Relaxed structures: R-3m MgCN2(01-12) on Fm-3m MgS(100)

5 cells of MgCN2(01-12) on 6 of MgS(100), with [4-3-11] along [01-3]; the film is strained by +1.0% and −3.0% in the plane and +1.9% along its normal. The learned potential PET-MAD placed the film on the substrate, for up to three pairs of terminations. DFT then relaxed up to 6 Å on each side of the interface, with the rest of the substrate held and the rest of the film rigid, and the same atoms of each slab alone.

The strained slab of R-3m MgCN2(01-12) alone (35 C, 35 Mg and 70 N atoms), relaxed in r2SCAN+rVV10:
140
Lattice="3.6629 7.3259 0 -7.3259 7.3259 0 0 0 30.24" pbc="T T F"
N -3.582 4.489 6.679
N -0.652 5.955 6.679
N 2.278 7.42 6.679
N -5.78 8.885 6.679
N -2.85 10.35 6.679
C 1.04 2.569 7.121
C -4.088 5.5 7.121
C -1.158 6.965 7.121
C 1.773 8.43 7.121
C -3.355 11.36 7.121
Mg -1.563 4.114 7.245
Mg 1.367 5.579 7.245
Mg -6.691 7.044 7.245
Mg -3.761 8.509 7.245
Mg -0.831 9.974 7.245
N 0.526 3.597 7.583
N -4.602 6.527 7.583
N -1.671 7.993 7.583
N 1.259 9.458 7.583
N -3.869 12.388 7.583
N -1.72 4.423 9.334
N 1.211 5.888 9.334
N -6.848 7.353 9.334
N -3.917 8.819 9.333
N -0.987 10.284 9.334
C -0.018 1.025 9.833
Mg 0.352 3.947 9.795
C -2.216 5.421 9.833
Mg -4.777 6.878 9.795
C 0.715 6.886 9.833
Mg -1.846 8.343 9.795
C -4.414 9.816 9.833
Mg 1.084 9.808 9.795
C -1.483 11.281 9.833
Mg -4.044 12.738 9.795
N -0.514 2.023 10.33
N -2.712 6.418 10.33
N 0.219 7.883 10.33
N -4.91 10.814 10.33
N -1.979 12.279 10.33
N -2.807 2.898 11.956
N 0.123 4.363 11.956
N -5.005 7.294 11.956
N -2.075 8.759 11.956
N -4.273 13.154 11.956
Mg -0.708 2.442 12.461
C -3.271 3.909 12.461
C -0.341 5.374 12.461
Mg -2.905 6.838 12.461
C 2.589 6.84 12.461
C -5.469 8.305 12.461
Mg 0.025 8.303 12.461
C -2.539 9.77 12.461
Mg -5.103 11.233 12.461
Mg -2.173 12.698 12.461
N -3.737 4.919 12.968
N -0.807 6.384 12.968
N 2.124 7.849 12.968
N -5.935 9.314 12.968
N -3.004 10.78 12.968
N -0.892 2.729 14.615
N 2.039 4.195 14.615
N -3.089 7.125 14.615
N -0.159 8.59 14.615
N -2.357 12.986 14.615
C -1.356 3.741 15.12
Mg -3.92 5.204 15.12
C 1.575 5.206 15.12
C -6.484 6.671 15.12
Mg -0.99 6.669 15.12
C -3.553 8.136 15.12
Mg 1.941 8.134 15.12
Mg -6.118 9.6 15.12
C -0.623 9.601 15.12
Mg -3.187 11.065 15.12
N -1.821 4.75 15.627
N 1.109 6.215 15.627
N -6.949 7.681 15.627
N -4.019 9.146 15.627
N -1.089 10.611 15.627
N 1.024 2.561 17.274
N -4.104 5.491 17.274
N -1.174 6.956 17.274
N 1.757 8.421 17.274
N -3.371 11.352 17.274
Mg 0.194 0.64 17.779
C 0.56 3.572 17.779
Mg -2.004 5.035 17.779
C -4.568 6.502 17.779
Mg 0.926 6.5 17.779
C -1.637 7.968 17.779
Mg -4.202 9.431 17.779
C 1.293 9.433 17.779
Mg -1.272 10.896 17.779
C -3.835 12.363 17.779
N -2.836 3.116 18.285
N 0.095 4.582 18.285
N -5.034 7.512 18.285
N -2.103 8.977 18.285
N -4.301 13.373 18.285
N -0.007 1.069 19.9
N -2.205 5.465 19.9
N 0.726 6.93 19.9
N -4.403 9.861 19.9
N -1.472 11.326 19.9
C -0.501 2.065 20.4
Mg -3.068 3.536 20.447
Mg -0.137 5.001 20.447
C -2.699 6.46 20.4
Mg 2.793 6.466 20.447
Mg -5.266 7.931 20.447
C 0.231 7.926 20.4
Mg -2.335 9.397 20.447
C -4.897 10.856 20.4
C -1.966 12.321 20.4
N -0.995 3.058 20.902
N 1.936 4.523 20.902
N -3.192 7.453 20.902
N -0.262 8.918 20.902
N -2.46 13.314 20.902
N -3.241 3.884 22.649
N -0.311 5.349 22.649
N 2.619 6.815 22.649
N -5.439 8.28 22.649
N -2.509 9.745 22.649
Mg -1.15 3.371 23.002
Mg 1.78 4.836 23.002
Mg -6.278 6.301 23.002
Mg -3.348 7.766 23.002
Mg -0.417 9.232 23.002
C -3.751 4.911 23.113
C -0.821 6.377 23.113
C 2.11 7.842 23.113
C -5.949 9.307 23.113
C -3.018 10.772 23.113
N 0.872 2.991 23.546
N -4.256 5.921 23.546
N -1.326 7.386 23.546
N 1.605 8.851 23.546
N -3.523 11.782 23.546
